Relaxed surfaces of CoNi2Si6 (P-3m1)

Miller indices refer to the conventional cell with roughly a = 3.8 Å, c = 9.3 Å. A slab's termination, or an adsorbate's site, needn't be the most stable one. Unless it was free, the lattice is the bulk crystal's, which may come from another functional.

A (0001) slab (CoNi2Si6), relaxed in RPBE:
9
Lattice="3.8439 0 0 -1.922 3.3289 0 0 0 21.8165" pbc="T T F"
Si 1.922 1.11 7.095
Ni 0 2.219 7.763
Si 0 0 8.583
Si 0 2.219 10.156
Co 0 0 10.908
Si 1.922 1.11 11.66
Si 0 0 13.233
Ni 1.922 1.11 14.053
Si 0 2.219 14.722

A (0001) slab with H added as an adsorbate (Co3HNi6Si18), relaxed in RPBE with the first 15 atoms held:
28
Lattice="0 6.6579 0 -5.7659 3.3289 0 0 0 21.8165" pbc="T T F"
Si -1.922 1.11 5.845
Si -3.844 4.439 5.845
Si 0 4.439 5.845
Ni -3.844 2.219 6.513
Ni 0 2.219 6.513
Ni -1.922 5.548 6.513
Si 0 0 7.333
Si -1.922 3.329 7.333
Si -3.844 6.658 7.333
Si -3.844 2.219 8.906
Si 0 2.219 8.906
Si -1.922 5.548 8.906
Co 0 0 9.658
Co -1.922 3.329 9.658
Co -3.844 6.658 9.658
Si -3.843 4.438 10.403
Si 0 4.439 10.403
Si -1.923 7.767 10.403
Si 0 0.004 12.002
Si -1.918 3.327 12.002
Si -3.848 6.656 12.002
Ni -3.833 4.432 12.753
Ni 0 4.451 12.753
Ni -1.933 7.761 12.753
Si -3.844 2.219 13.465
Si 0 2.219 13.461
Si -1.922 5.548 13.465
H 0 2.219 14.967

A (0001) slab with H added as an adsorbate (Co3HNi6Si18), relaxed in RPBE with the first 15 atoms held:
28
Lattice="0 6.6579 0 -5.7659 3.3289 0 0 0 21.8165" pbc="T T F"
Si -1.922 1.11 5.845
Si -3.844 4.439 5.845
Si 0 4.439 5.845
Ni -3.844 2.219 6.513
Ni 0 2.219 6.513
Ni -1.922 5.548 6.513
Si 0 0 7.333
Si -1.922 3.329 7.333
Si -3.844 6.658 7.333
Si -3.844 2.219 8.906
Si 0 2.219 8.906
Si -1.922 5.548 8.906
Co 0 0 9.658
Co -1.922 3.329 9.658
Co -3.844 6.658 9.658
Si -3.85 4.442 10.423
Si -5.76 7.768 10.408
Si -1.919 7.762 10.408
Si -5.745 3.322 11.978
Si -1.961 3.352 11.974
Si -3.828 6.643 11.978
Ni -1.901 1.104 12.783
Ni -5.75 7.752 12.783
Ni -3.834 4.433 12.882
Si -0.036 2.24 13.434
Si -1.862 5.544 13.478
Si -3.81 8.828 13.478
H -4.621 4.887 14.332

A (0001) slab with S added as an adsorbate (Co3Ni6SSi18), relaxed in RPBE with the first 15 atoms held:
28
Lattice="0 6.6579 0 -5.7659 3.3289 0 0 0 21.8165" pbc="T T F"
Si -1.922 1.11 5.845
Si -3.844 4.439 5.845
Si 0 4.439 5.845
Ni -3.844 2.219 6.513
Ni 0 2.219 6.513
Ni -1.922 5.548 6.513
Si 0 0 7.333
Si -1.922 3.329 7.333
Si -3.844 6.658 7.333
Si -3.844 2.219 8.906
Si 0 2.219 8.906
Si -1.922 5.548 8.906
Co 0 0 9.658
Co -1.922 3.329 9.658
Co -3.844 6.658 9.658
Si -3.847 4.44 10.428
Si -5.762 7.775 10.45
Si -1.927 7.761 10.45
Si -5.758 3.328 11.976
Si -1.939 3.339 11.969
Si -3.839 6.652 11.976
Ni -3.812 4.42 12.781
Ni -1.911 1.122 12.851
Ni -0.005 4.423 12.851
Si -1.898 5.564 13.518
Si -3.846 8.849 13.518
Si -5.763 5.547 13.625
S -4.355 4.734 15.036

A (0001) slab with S added as an adsorbate (Co3Ni6SSi18), relaxed in RPBE with the first 15 atoms held:
28
Lattice="0 6.6579 0 -5.7659 3.3289 0 0 0 21.8165" pbc="T T F"
Si -1.922 1.11 5.845
Si -3.844 4.439 5.845
Si 0 4.439 5.845
Ni -3.844 2.219 6.513
Ni 0 2.219 6.513
Ni -1.922 5.548 6.513
Si 0 0 7.333
Si -1.922 3.329 7.333
Si -3.844 6.658 7.333
Si -3.844 2.219 8.906
Si 0 2.219 8.906
Si -1.922 5.548 8.906
Co 0 0 9.658
Co -1.922 3.329 9.658
Co -3.844 6.658 9.658
Si -1.93 1.114 10.395
Si -3.837 4.442 10.465
Si -5.765 7.76 10.465
Si -0.008 0.004 11.974
Si -1.93 3.337 11.974
Si -3.855 6.661 11.974
Ni -1.973 1.139 12.704
Ni -0.019 4.409 12.887
Ni -3.827 4.47 12.887
Si -3.901 2.252 13.493
Si -0.04 2.138 13.62
Si -1.872 5.624 13.62
S -1.512 0.873 14.965

A (0001) slab with S added as an adsorbate (Co3Ni6SSi18), relaxed in RPBE with the first 15 atoms held:
28
Lattice="0 6.6579 0 -5.7659 3.3289 0 0 0 21.8165" pbc="T T F"
Si -1.922 1.11 5.845
Si -3.844 4.439 5.845
Si 0 4.439 5.845
Ni -3.844 2.219 6.513
Ni 0 2.219 6.513
Ni -1.922 5.548 6.513
Si 0 0 7.333
Si -1.922 3.329 7.333
Si -3.844 6.658 7.333
Si -3.844 2.219 8.906
Si 0 2.219 8.906
Si -1.922 5.548 8.906
Co 0 0 9.658
Co -1.922 3.329 9.658
Co -3.844 6.658 9.658
Si -3.844 4.439 10.356
Si -1.922 1.11 10.48
Si 0 4.439 10.48
Si -1.908 3.321 11.983
Si -3.844 6.674 11.983
Si -0.014 6.65 11.983
Ni -3.844 4.439 12.616
Ni -1.922 1.11 12.922
Ni 0 4.439 12.922
Si -3.844 2.288 13.596
Si -5.706 5.514 13.596
Si -1.981 5.514 13.596
S -3.844 4.439 14.918
